Relaxed point defects in Ba3H2As4O14 (C2/c)

Each is one defect in a periodic cell, named by the atoms that it adds and removes. Nearby atoms may have rearranged, and its site needn't be the most stable one. Unless it was free, the lattice is the bulk crystal's, which may come from another functional.

O in place of one H atom (As24Ba18H11O85, charge +1), loosely relaxed in r2SCAN:
138
Lattice="-12.057 0 0.0506 -6.0285 12.5416 0.0253 4.0553 0 -13.8091" pbc="T T T"
O -6.466 2.036 -13.658
O -3.549 2.243 -13.728
O -0.446 6.22 -13.643
O -6.491 10.426 -13.645
O 2.778 2.016 -13.26
As -8.01 6.511 -13.269
As -1.977 10.672 -13.306
As -1.971 2.339 -13.207
O -3.26 6.176 -13.208
O -9.31 10.369 -13.218
Ba 1.106 4.126 -13.067
Ba -4.931 8.312 -13.063
Ba -10.98 12.49 -12.999
O -1.999 0.749 -12.284
O -8.042 4.954 -12.291
O -2.01 9.112 -12.325
O -7.721 7.771 -12.2
O -13.726 11.915 -12.172
O -1.569 3.554 -12.125
O 0.74 0.434 -11.822
O -5.298 4.655 -11.801
O -11.32 8.81 -11.782
As -0.765 0.34 -11.131
As -6.81 4.554 -11.13
As -12.834 8.719 -11.112
O -5.071 1.578 -10.767
O -5.094 9.915 -10.766
O -11.081 5.746 -10.717
H -5.836 2.22 -10.646
H -11.85 6.383 -10.608
H -5.858 10.557 -10.637
O -7.215 3.117 -10.379
O -1.187 7.29 -10.399
O -7.213 11.45 -10.352
Ba -9.013 0.939 -10.33
O 1.256 3.102 -10.288
Ba -2.982 5.125 -10.317
O -4.794 7.28 -10.278
Ba -9.028 9.295 -10.275
O -10.803 11.477 -10.269
H -0.117 2.193 -10
H -6.153 6.393 -9.991
H -12.192 10.573 -9.982
O -0.864 1.534 -9.865
O -6.922 5.752 -9.869
O -12.941 9.918 -9.849
As -5.187 0.36 -9.527
As -11.21 4.53 -9.473
As -5.206 8.708 -9.513
O -6.71 0.447 -8.873
O -0.664 4.642 -8.851
O -6.717 8.796 -8.835
O -4.277 3.536 -8.423
O -10.243 7.701 -8.36
O -3.97 9.093 -8.353
O -4.249 11.913 -8.406
O -3.971 0.73 -8.342
O -9.974 4.895 -8.301
Ba -7.023 4.089 -7.621
Ba -13.057 8.259 -7.581
Ba -7.075 12.445 -7.559
O -2.72 6.178 -7.466
O -8.73 1.997 -7.419
O -8.748 10.354 -7.393
As -4.005 10.631 -7.351
As -4.006 2.278 -7.347
As -10.009 6.431 -7.293
O 0.501 2.043 -7.083
O -5.533 6.224 -7.031
O -11.558 10.373 -7.019
O -2.495 2.094 -6.676
O -8.515 6.209 -6.584
O -14.55 10.421 -6.632
As -10.041 1.818 -6.393
As -4.005 6.061 -6.396
Ba -6.985 0.008 -6.274
O -5.314 2.151 -6.299
O -11.318 6.31 -6.25
As -10.046 10.219 -6.339
O -5.311 10.511 -6.301
Ba -0.979 4.231 -6.198
Ba -7.008 8.41 -6.171
O -4.023 7.634 -5.426
O -10.125 11.78 -5.359
O -9.759 0.57 -5.313
O -10.08 3.363 -5.334
O -3.702 4.836 -5.292
O -9.753 8.981 -5.248
O -7.27 3.715 -4.921
O -13.307 7.889 -4.91
O -7.375 12.115 -4.892
As -8.79 3.825 -4.301
As -2.76 8.011 -4.3
As -8.885 12.205 -4.216
O -1.118 2.647 -3.901
O -7.077 6.801 -3.853
O -13.266 10.98 -3.903
H -1.869 1.997 -3.766
H -14.124 10.286 -3.792
H -7.788 6.125 -3.7
O -3.282 1.091 -3.481
O -15.178 9.491 -3.525
O -6.897 1.028 -3.445
Ba -4.947 3.328 -3.429
O -9.219 5.142 -3.388
Ba -11.037 7.401 -3.4
O -6.828 9.432 -3.382
Ba -5.109 11.585 -3.45
O -12.86 5.278 -3.348
O -8.841 2.387 -3.072
H -2.148 6.199 -3.107
H -8.238 10.353 -3.082
O -2.906 6.858 -3.004
O -8.979 11.011 -2.945
O -7.589 2.137 -2.577
As -1.201 3.846 -2.636
As -7.226 8.012 -2.601
As -13.363 12.058 -2.586
O -2.704 3.755 -1.937
O -8.738 7.887 -1.935
O -14.859 12.118 -1.911
O -0.321 0.647 -1.619
O -6.341 4.838 -1.574
O -12.384 9.008 -1.573
O -11.999 3.441 -1.458
O -12.08 11.802 -1.475
O -5.993 7.639 -1.433
Ba -3.059 0.102 -0.689
O -4.816 2.191 -0.554
Ba -9.105 4.285 -0.628
Ba -15.14 8.423 -0.629
As -12.055 1.878 -0.477
As -6.029 6.065 -0.473
O -10.77 6.387 -0.522
As -12.07 10.214 -0.457
O -16.804 10.543 -0.52
O -13.583 6.332 -0.12
O -7.561 10.511 -0.138

O in place of one H atom (As24Ba18H11O85, charge -1), loosely relaxed in r2SCAN:
138
Lattice="-12.057 0 0.0506 -6.0285 12.5416 0.0253 4.0553 0 -13.8091" pbc="T T T"
O -0.487 6.217 -13.652
O -6.514 2.041 -13.572
O -6.539 10.376 -13.584
As -1.995 10.686 -13.279
O 2.724 1.992 -13.232
As -1.978 2.327 -13.211
O -3.295 6.174 -13.218
As -8.011 6.475 -13.241
Ba 1.075 4.115 -13.114
Ba -4.976 8.308 -13.068
O -9.337 10.273 -13.091
Ba -10.937 12.473 -13.079
O -2.02 0.756 -12.257
O -8.046 4.899 -12.287
O -2.034 9.118 -12.302
O -1.634 3.554 -12.12
O -7.691 7.681 -12.124
O -13.739 11.915 -12.134
O 0.73 0.408 -11.833
O -5.3 4.61 -11.809
O -11.351 8.771 -11.757
As -0.768 0.328 -11.129
As -6.808 4.512 -11.127
As -12.864 8.713 -11.084
O -5.105 1.521 -10.785
O -11.153 5.727 -10.755
O -5.1 9.895 -10.775
H -5.855 2.176 -10.66
H -11.901 6.381 -10.618
H -5.856 10.542 -10.641
O -7.223 3.091 -10.355
O -1.23 7.29 -10.368
Ba -9.012 0.945 -10.313
O 1.243 3.105 -10.312
Ba -2.997 5.135 -10.334
O -4.787 7.267 -10.28
Ba -9.022 9.304 -10.321
O -7.222 11.446 -10.34
O -10.828 11.44 -10.234
H -0.103 2.184 -10.004
H -6.162 6.371 -10.001
H -12.189 10.558 -9.958
O -0.848 1.524 -9.864
O -6.917 5.718 -9.871
O -12.959 9.919 -9.829
As -5.213 0.335 -9.512
As -11.248 4.524 -9.495
As -5.191 8.695 -9.513
O -0.699 4.608 -8.864
O -6.713 0.437 -8.816
O -6.698 8.779 -8.828
O -4.272 3.552 -8.5
O -10.374 7.727 -8.464
O -4.307 11.909 -8.499
O -3.956 0.748 -8.379
O -3.938 9.108 -8.38
O -10.016 4.931 -8.336
Ba -7.061 4.115 -7.576
Ba -7.056 12.46 -7.563
Ba -13.094 8.327 -7.519
O -8.737 2.015 -7.435
As -3.992 2.31 -7.408
O -2.697 6.194 -7.417
As -10.053 6.499 -7.37
O -8.718 10.31 -7.449
As -3.989 10.679 -7.405
O 0.502 2.078 -7.129
O -5.511 6.22 -7.041
O -11.527 10.427 -6.991
O -2.473 2.14 -6.749
O -8.521 6.346 -6.741
O -14.522 10.53 -6.706
As -10.048 1.871 -6.397
O -5.291 2.209 -6.351
As -3.998 6.045 -6.364
As -9.996 10.249 -6.359
O -5.282 10.519 -6.351
O -11.331 6.375 -6.285
Ba -0.944 4.248 -6.182
Ba -6.92 0.087 -6.075
Ba -6.959 8.421 -6.145
O -9.949 11.847 -5.464
O -9.809 0.584 -5.358
O -10.089 3.403 -5.374
O -4.062 7.593 -5.376
O -3.711 4.789 -5.295
O -9.73 9.017 -5.252
O -7.359 3.845 -4.929
O -7.24 12.06 -4.903
O -13.395 7.979 -4.833
As -8.759 12.215 -4.25
As -8.848 3.785 -4.21
As -2.85 8.019 -4.199
O -1.012 2.652 -3.904
O -7.224 6.812 -3.863
H -1.776 1.974 -3.793
O -13.321 11.094 -3.813
H -7.957 6.137 -3.7
H -14.052 10.48 -3.585
O -5.796 0.539 -3.45
O -3.032 1.137 -3.534
Ba -5.094 3.107 -3.43
O -9.299 5.187 -3.406
Ba -11.087 7.458 -3.364
O -15.418 9.395 -3.362
O -6.843 9.441 -3.379
Ba -4.951 11.647 -3.382
O -7.602 1.727 -3.255
O -12.842 5.28 -3.323
H -2.153 6.155 -3.099
H -8.179 10.357 -3.115
O -8.926 2.492 -2.997
O -2.917 6.795 -2.96
O -8.938 11.014 -3.001
As -1.19 3.831 -2.641
As -7.278 8.023 -2.612
As -13.174 12.415 -2.624
O -2.708 3.717 -1.982
O -8.785 7.96 -1.921
O -14.696 12.201 -1.897
O -0.312 0.631 -1.569
O -6.373 4.806 -1.568
O -6.042 7.612 -1.459
O -12.42 9.032 -1.519
O -12.035 3.438 -1.4
O -12.162 11.856 -1.227
Ba -3.182 0.045 -0.742
Ba -9.117 4.215 -0.687
Ba -15.139 8.436 -0.625
O -4.762 2.209 -0.493
As -6.069 6.05 -0.489
O -10.788 6.362 -0.515
O -16.819 10.552 -0.489
As -12.088 1.871 -0.427
As -12.139 10.275 -0.415
O -13.596 6.326 -0.072
O -7.579 10.526 -0.113
O -7.573 2.201 -0.01

O in place of one H atom (As24Ba18H11O85, charge -2, atomic moments summing to 0.9 μB), loosely relaxed in r2SCAN:
138
Lattice="-12.057 0 0.0506 -6.0285 12.5416 0.0253 4.0553 0 -13.8091" pbc="T T T"
O -0.474 6.225 -13.679
O -6.53 2.047 -13.553
O -6.517 10.344 -13.43
As -1.995 10.712 -13.25
O 2.712 1.953 -13.197
As -1.979 2.333 -13.196
O -3.265 6.163 -13.215
As -8.007 6.485 -13.22
Ba 1.08 4.123 -13.137
Ba -4.931 8.285 -13.068
Ba -10.92 12.472 -13.109
O -9.323 10.257 -12.982
O -8.051 4.907 -12.26
O -2.037 9.132 -12.291
O -2.037 0.76 -12.243
O -1.64 3.556 -12.101
O -7.662 7.676 -12.094
O -13.714 11.924 -12.094
O 0.718 0.415 -11.837
O -5.304 4.599 -11.796
O -11.358 8.763 -11.758
As -0.775 0.326 -11.125
As -6.81 4.505 -11.108
As -12.867 8.712 -11.079
O -5.12 1.506 -10.783
O -11.192 5.719 -10.785
O -5.076 9.885 -10.78
H -5.867 2.163 -10.658
H -5.832 10.531 -10.663
H -11.934 6.379 -10.64
O -1.251 7.292 -10.367
Ba -9.025 0.96 -10.301
O -7.23 3.08 -10.346
O 1.222 3.109 -10.33
Ba -3.009 5.139 -10.329
O -4.776 7.26 -10.269
Ba -9.018 9.305 -10.308
O -7.224 11.446 -10.333
O -10.831 11.433 -10.217
H -0.119 2.18 -9.995
H -6.167 6.356 -9.967
H -12.176 10.556 -9.954
O -0.866 1.523 -9.861
O -6.911 5.697 -9.838
O -12.952 9.919 -9.825
As -5.224 0.328 -9.5
As -11.274 4.527 -9.514
As -5.183 8.693 -9.512
O -0.72 4.621 -8.871
O -6.72 0.432 -8.796
O -6.688 8.787 -8.828
O -4.313 3.555 -8.482
O -10.427 7.749 -8.522
O -4.322 11.898 -8.533
O -3.962 0.758 -8.376
O -10.029 4.96 -8.38
O -3.925 9.11 -8.383
Ba -7.041 12.475 -7.558
O -8.765 2.014 -7.531
Ba -7.114 4.13 -7.505
Ba -13.106 8.345 -7.516
O -8.727 10.321 -7.474
As -4.008 2.314 -7.394
O -2.713 6.193 -7.416
As -10.071 6.532 -7.424
As -3.995 10.688 -7.42
O 0.475 2.142 -7.24
O -5.527 6.219 -7.051
O -11.528 10.465 -6.973
O -2.48 2.16 -6.75
O -8.523 6.415 -6.833
O -14.531 10.554 -6.709
As -10.079 1.959 -6.48
As -4.018 6.034 -6.367
As -9.989 10.286 -6.362
O -5.283 10.522 -6.365
O -5.303 2.189 -6.332
O -11.342 6.414 -6.331
Ba -0.934 4.272 -6.176
Ba -6.955 8.433 -6.124
Ba -6.984 0.097 -6.033
O -10.072 3.534 -5.574
O -9.875 11.886 -5.486
O -9.888 0.663 -5.436
O -4.081 7.582 -5.379
O -3.739 4.772 -5.304
O -9.724 9.054 -5.255
O -13.409 7.942 -4.855
O -7.172 12.071 -4.909
O -7.445 3.681 -4.846
As -8.69 12.229 -4.25
As -8.982 3.814 -4.196
As -2.861 8.01 -4.214
O -0.973 2.686 -3.881
O -7.251 6.833 -3.907
H -1.74 1.993 -3.789
H -8.227 6.091 -3.842
O -13.051 10.903 -3.781
O -9.231 5.456 -3.715
O -2.947 1.168 -3.557
H -13.85 10.361 -3.6
O -7.471 1.181 -3.483
Ba -5.162 3.041 -3.415
Ba -11.093 7.538 -3.357
O -15.387 9.411 -3.398
Ba -4.853 11.741 -3.374
O -5.482 0.342 -3.255
O -12.838 5.312 -3.278
O -6.851 9.479 -3.331
H -2.141 6.174 -3.082
H -8.074 10.367 -3.11
O -2.918 6.807 -2.954
O -8.868 11.026 -3.011
O -9.526 2.877 -2.945
As -7.294 7.998 -2.665
As -1.211 3.853 -2.621
As -13.05 12.252 -2.612
O -2.754 3.737 -2.017
O -8.787 7.97 -1.919
O -14.566 11.929 -1.865
O -0.303 0.652 -1.57
O -6.365 4.783 -1.562
O -6.062 7.607 -1.475
O -12.378 8.979 -1.381
O -12.138 3.488 -1.295
O -12.086 11.789 -1.118
Ba -3.209 0.018 -0.753
Ba -9.136 4.222 -0.716
Ba -15.133 8.465 -0.637
O -4.762 2.204 -0.474
As -6.058 6.054 -0.515
O -10.787 6.357 -0.495
O -16.823 10.574 -0.464
As -12.106 1.878 -0.408
As -12.107 10.231 -0.286
O -7.585 10.566 -0.066
O -7.568 2.208 -0.012
O -13.599 6.351 -0.037

O in place of one As atom (As23Ba18H12O85, charge +1), loosely relaxed in r2SCAN:
138
Lattice="-12.057 0 0.0506 -6.0285 12.5416 0.0253 4.0553 0 -13.8091" pbc="T T T"
O -6.411 2.032 -13.654
O -6.481 10.413 -13.709
O -0.42 6.252 -13.483
As -1.954 2.305 -13.366
As -7.981 6.466 -13.274
As -1.965 10.635 -13.333
O 2.833 2.016 -13.244
O -9.303 10.355 -13.233
O -3.255 6.149 -13.146
Ba -4.926 8.27 -13.128
Ba 1.122 4.109 -13.045
Ba -10.97 12.469 -12.953
O -2.027 0.768 -12.355
O -1.699 3.555 -12.279
O -8.038 4.926 -12.278
O -2.005 9.091 -12.34
O -7.686 7.738 -12.22
O -13.762 11.903 -12.213
O 0.704 0.479 -11.852
O -5.291 4.559 -11.883
O -11.329 8.842 -11.758
As -0.808 0.378 -11.173
As -6.781 4.5 -11.152
As -12.847 8.713 -11.098
O -5.149 9.906 -10.838
O -5.105 1.551 -10.711
O -11.132 5.731 -10.728
H -5.896 10.563 -10.7
H -5.864 2.206 -10.602
H -11.895 6.38 -10.615
Ba -9.044 0.929 -10.37
O -7.224 3.091 -10.368
O -1.203 7.281 -10.395
O -7.26 11.485 -10.403
O 1.236 3.099 -10.265
Ba -3.009 5.11 -10.335
O -4.789 7.293 -10.324
Ba -9.036 9.304 -10.291
O -10.861 11.469 -10.179
H -0.149 2.211 -10.021
H -6.103 6.372 -10.041
O -0.923 1.575 -9.911
O -6.838 5.698 -9.889
O -13 9.926 -9.855
H -12.224 10.561 -9.948
As -5.225 8.718 -9.563
As -5.266 0.355 -9.453
As -11.249 4.534 -9.47
O -0.711 4.604 -8.858
O -6.724 8.795 -8.857
O -6.803 0.47 -8.83
O -10.429 7.755 -8.46
O -4.301 11.94 -8.516
O -4.364 3.554 -8.405
O -3.985 9.133 -8.415
O -10.034 4.949 -8.295
O -4.088 0.744 -8.235
Ba -7.133 4.185 -7.555
Ba -13.153 8.312 -7.566
Ba -7.116 12.492 -7.579
O -2.757 6.193 -7.436
As -10.078 6.538 -7.363
O -8.8 10.374 -7.44
As -4.031 10.69 -7.434
As -4.085 2.33 -7.295
O -8.82 2.175 -7.128
O -11.615 10.44 -7.017
O 0.445 1.93 -6.862
O -5.562 6.228 -6.927
O -8.526 6.423 -6.772
O -14.582 10.515 -6.695
O -2.566 2.135 -6.642
As -10.092 10.25 -6.375
O -5.336 10.567 -6.382
As -4.014 6.093 -6.331
O -11.334 6.38 -6.258
Ba -7.07 0.104 -6.183
O -5.371 2.252 -6.206
Ba -0.974 4.239 -6.194
Ba -6.994 8.458 -6.163
As -10.106 1.896 -6.085
O -4.011 7.677 -5.388
O -9.793 9 -5.295
O -10.125 11.784 -5.348
O -3.68 4.872 -5.229
O -9.741 0.598 -5.083
O -10.495 3.305 -4.956
O -9.45 4.479 -4.888
O -13.321 8.001 -4.87
O -7.371 11.991 -4.892
O -7.686 3.413 -4.832
As -2.77 8.068 -4.236
As -8.87 12.117 -4.196
O -1.129 2.638 -3.887
O -6.764 6.606 -3.874
O -13.304 11.157 -3.816
H -1.839 1.956 -3.702
O -9.354 4.892 -3.696
H -14.039 10.447 -3.694
O -7.528 3.698 -3.565
H -7.052 5.706 -3.597
O -3.212 0.999 -3.423
Ba -4.769 3.299 -3.351
O -12.796 5.274 -3.357
Ba -11.056 7.459 -3.444
O -6.883 9.242 -3.403
O -15.245 9.496 -3.411
Ba -5.105 11.516 -3.414
O -6.802 1.165 -3.307
H -7.407 1.944 -3.164
H -2.108 6.2 -3.12
H -8.268 10.218 -3.092
O -2.862 6.854 -2.988
O -8.984 10.901 -2.943
As -1.122 3.847 -2.631
As -7.137 7.786 -2.628
As -13.399 12.263 -2.501
O -8.657 7.484 -2.022
O -2.605 3.771 -1.888
O -14.912 12.336 -1.87
O -0.285 0.633 -1.598
O -12.374 9.046 -1.63
O -11.923 3.419 -1.462
O -6.216 4.825 -1.479
O -5.959 7.592 -1.364
O -12.118 11.869 -1.426
Ba -9.027 4.243 -0.779
Ba -2.999 0.058 -0.684
O -4.691 2.169 -0.591
Ba -15.109 8.393 -0.609
As -12.003 1.868 -0.464
O -10.746 6.329 -0.537
As -12.077 10.243 -0.498
O -16.768 10.526 -0.52
As -5.98 6.046 -0.352
O -7.506 2.109 -0.275
O -7.527 10.447 -0.212
O -13.555 6.299 -0.126

O in place of one As atom (As23Ba18H12O85, charge +3, atomic moments summing to 1.7 μB), loosely relaxed in r2SCAN:
138
Lattice="-12.057 0 0.0506 -6.0285 12.5416 0.0253 4.0553 0 -13.8091" pbc="T T T"
O -0.429 6.195 -13.693
O -6.415 2.054 -13.638
O -6.442 10.434 -13.59
As -1.942 2.336 -13.36
As -7.976 6.527 -13.281
As -1.94 10.666 -13.326
O 2.843 2.045 -13.219
O -3.256 6.096 -13.248
Ba 1.125 4.142 -13.052
Ba -4.883 8.301 -13.081
O -9.273 10.395 -13.101
Ba -10.935 12.499 -12.993
O -2 0.792 -12.369
O -1.69 3.578 -12.267
O -8.017 4.992 -12.262
O -1.987 9.124 -12.328
O -7.664 7.793 -12.225
O -13.704 11.924 -12.204
O 0.727 0.506 -11.817
O -5.271 4.688 -11.818
O -11.308 8.81 -11.776
As -0.797 0.409 -11.167
As -6.773 4.614 -11.115
As -12.82 8.722 -11.105
O -5.156 10.008 -10.846
H -5.958 10.617 -10.752
O -5.055 1.592 -10.721
O -11.138 5.733 -10.728
H -5.788 2.266 -10.588
H -11.898 6.385 -10.608
Ba -8.932 1.033 -10.488
O -1.194 7.288 -10.411
O -7.252 11.516 -10.392
O 1.218 3.092 -10.278
O -7.185 3.186 -10.345
Ba -2.987 5.133 -10.315
Ba -9.019 9.282 -10.304
O -4.722 7.419 -10.202
O -10.756 11.497 -10.221
H -0.155 2.227 -10.001
H -6.088 6.462 -9.955
H -12.168 10.562 -9.958
O -0.921 1.581 -9.881
O -6.845 5.807 -9.845
O -12.927 9.919 -9.841
As -5.216 0.362 -9.497
As -11.248 4.529 -9.477
As -5.193 8.874 -9.53
O -6.758 0.396 -8.889
O -0.692 4.627 -8.827
O -6.664 8.938 -8.771
O -3.911 9.466 -8.481
O -4.391 3.564 -8.396
O -10.337 7.708 -8.432
O -9.995 4.905 -8.328
O -4.107 0.756 -8.203
O -4.139 12.25 -7.94
Ba -7.157 4.112 -7.639
Ba -13.11 8.227 -7.601
Ba -7.361 12.433 -7.605
O -8.633 1.89 -7.459
O -2.826 6.188 -7.47
As -10.045 6.46 -7.359
O -8.78 10.262 -7.4
O 0.556 1.895 -7.262
As -4.102 2.357 -7.277
As -3.966 10.673 -7.155
O -5.626 6.135 -6.896
O -11.571 10.28 -6.945
As -9.932 1.197 -6.693
O -8.523 6.278 -6.699
O -2.573 2.155 -6.641
O -14.511 10.376 -6.506
As -4.062 6.056 -6.343
O -11.324 6.33 -6.275
As -10.044 10.142 -6.305
O -5.357 10.504 -6.266
O -5.385 2.279 -6.175
Ba -1.047 4.313 -6.171
Ba -12.829 12.482 -6.181
Ba -6.999 8.35 -6.123
O -10.917 2.597 -5.945
O -4.073 7.652 -5.421
O -10.072 11.747 -5.376
O -9.602 0.28 -5.332
O -3.683 4.861 -5.225
O -9.713 8.941 -5.191
O -13.367 7.872 -4.917
O -7.349 12.1 -4.903
O -8.342 3.294 -4.784
O -9.795 4.696 -4.777
As -2.81 8.029 -4.285
As -8.851 12.17 -4.201
O -1.098 2.692 -3.885
O -13.175 10.973 -3.804
H -1.798 2 -3.719
O -6.869 6.677 -3.718
H -14.003 10.335 -3.742
O -8.091 3.397 -3.572
O -9.704 4.943 -3.584
O -3.233 1.053 -3.458
O -15.217 9.49 -3.484
O -6.911 9.386 -3.425
Ba -5.101 11.53 -3.365
O -6.743 1.021 -3.341
Ba -4.769 3.258 -3.341
O -12.794 5.313 -3.337
Ba -11.156 7.604 -3.321
H -7.419 1.681 -3.145
H -6.641 5.91 -3.089
H -2.184 6.209 -3.103
H -8.244 10.291 -3.094
O -2.94 6.859 -2.995
O -8.968 10.974 -2.942
As -1.127 3.887 -2.615
As -7.229 7.972 -2.599
As -13.303 12.091 -2.513
O -8.759 7.773 -1.99
O -2.62 3.787 -1.897
O -14.829 12.242 -1.924
O -6.32 5.018 -1.779
O -0.288 0.673 -1.595
O -12.388 9.05 -1.474
O -11.926 3.457 -1.443
O -12.06 11.818 -1.371
O -6.051 7.74 -1.327
Ba -3.013 0.085 -0.672
O -4.693 2.235 -0.608
Ba -9.075 4.265 -0.635
Ba -15.1 8.425 -0.615
As -12.006 1.9 -0.458
As -6.019 6.11 -0.502
O -10.744 6.372 -0.542
O -16.754 10.557 -0.528
O -7.49 2.162 -0.287
As -12.043 10.243 -0.35
O -7.511 10.497 -0.187
O -13.55 6.334 -0.123

O in place of one As atom (As23Ba18H12O85, charge -1), loosely relaxed in r2SCAN:
138
Lattice="-12.057 0 0.0506 -6.0285 12.5416 0.0253 4.0553 0 -13.8091" pbc="T T T"
O -6.512 2.014 -13.643
O -0.468 6.261 -13.582
O -6.503 10.412 -13.588
As -8.004 6.437 -13.294
As -1.964 10.647 -13.28
O 2.735 1.977 -13.213
As -1.986 2.294 -13.235
O -3.285 6.187 -13.203
O -9.312 10.358 -13.209
Ba 1.063 4.116 -13.101
Ba -4.975 8.299 -13.037
Ba -10.977 12.473 -13.005
O -8.037 4.892 -12.304
O -1.973 9.089 -12.32
O -2.032 0.741 -12.245
O -1.708 3.544 -12.156
O -7.749 7.707 -12.233
O -13.706 11.891 -12.147
O 0.713 0.37 -11.817
O -5.299 4.516 -11.826
O -11.289 8.804 -11.769
As -0.785 0.315 -11.107
As -6.805 4.493 -11.127
As -12.8 8.713 -11.092
O -11.164 5.721 -10.771
O -5.125 1.55 -10.747
O -4.949 9.862 -10.701
H -5.899 2.192 -10.622
H -11.912 6.381 -10.617
H -5.691 10.492 -10.554
O -7.245 3.066 -10.363
O 1.276 3.108 -10.363
O -4.944 7.195 -10.403
O -1.178 7.286 -10.39
Ba -9.042 0.851 -10.349
Ba -3.023 5.159 -10.324
Ba -8.929 9.278 -10.304
O -7.244 11.461 -10.284
O -10.81 11.475 -10.205
H -6.074 6.409 -10.105
H -0.08 2.193 -10.04
H -12.133 10.557 -9.967
O -0.819 1.535 -9.857
O -6.873 5.715 -9.907
O -12.92 9.935 -9.864
As -5.209 0.363 -9.476
As -11.222 4.513 -9.519
As -5.073 8.606 -9.442
O -0.669 4.518 -8.868
O -6.637 8.769 -8.852
O -6.715 0.465 -8.779
O -10.277 7.744 -8.568
O -4.294 3.559 -8.483
O -10 4.938 -8.357
O -3.832 8.76 -8.366
O -3.962 0.762 -8.328
O -4.335 12.064 -8.242
O -8.805 1.929 -7.602
O 1.068 1.982 -7.556
Ba -7.073 4.178 -7.574
Ba -13.28 8.395 -7.566
Ba -7.066 12.414 -7.557
As -3.945 2.345 -7.386
O -2.653 6.082 -7.376
As -10.042 6.549 -7.423
O -8.696 10.348 -7.395
O -5.482 6.139 -6.964
O -11.513 10.366 -6.985
O -9.889 1.998 -6.841
O -2.39 2.184 -6.797
As -3.905 11.346 -6.751
O -8.528 6.378 -6.748
O -14.483 10.545 -6.676
O -11.371 6.511 -6.402
O -5.209 2.233 -6.281
As -3.951 6.011 -6.319
As -9.991 10.204 -6.334
Ba -6.838 8.421 -6.184
O -5.293 10.589 -6.158
Ba -6.838 0.064 -6.088
Ba -0.841 4.306 -6.145
O -9.635 0.057 -5.561
O -4.015 7.583 -5.373
O -10.053 11.789 -5.377
O -10.411 3.886 -5.246
O -3.663 4.793 -5.203
O -9.677 8.994 -5.224
O -7.55 3.653 -4.996
O -7.329 12.213 -4.877
O -13.339 7.925 -4.84
As -9.055 3.915 -4.295
As -2.792 8.025 -4.217
As -8.845 12.229 -4.207
O -1.156 2.654 -3.895
H -1.925 2.02 -3.772
O -7.135 6.816 -3.842
O -13.143 11.003 -3.799
H -7.913 6.115 -3.652
H -13.91 10.363 -3.691
O -3.294 1.1 -3.477
Ba -5.117 3.276 -3.451
O -6.818 1.097 -3.373
Ba -10.994 7.381 -3.416
O -15.281 9.458 -3.423
Ba -5.058 11.604 -3.354
O -12.886 5.285 -3.304
O -9.048 5.311 -3.313
O -6.814 9.47 -3.345
H -8.397 2.039 -3.19
O -9.182 2.623 -3.075
H -2.154 6.183 -3.065
H -8.151 10.365 -3.094
O -8.909 11.022 -2.955
O -2.911 6.839 -2.944
As -1.262 3.845 -2.629
As -7.24 8.027 -2.61
As -13.27 12.228 -2.567
O -2.779 3.747 -1.964
O -8.746 7.981 -1.914
O -14.782 12.14 -1.89
O -0.377 0.644 -1.588
O -12.348 9 -1.551
O -6.282 4.817 -1.515
O -12.098 3.442 -1.403
O -6.009 7.634 -1.43
O -12.039 11.821 -1.402
Ba -3.094 0.056 -0.691
Ba -9.072 4.212 -0.693
Ba -15.106 8.426 -0.623
O -4.741 2.166 -0.478
O -10.759 6.321 -0.54
As -12.068 10.238 -0.457
O -16.794 10.549 -0.501
As -12.107 1.877 -0.448
As -6.037 6.085 -0.447
O -13.576 6.27 -0.156
O -7.549 2.108 -0.109
O -7.552 10.504 -0.1
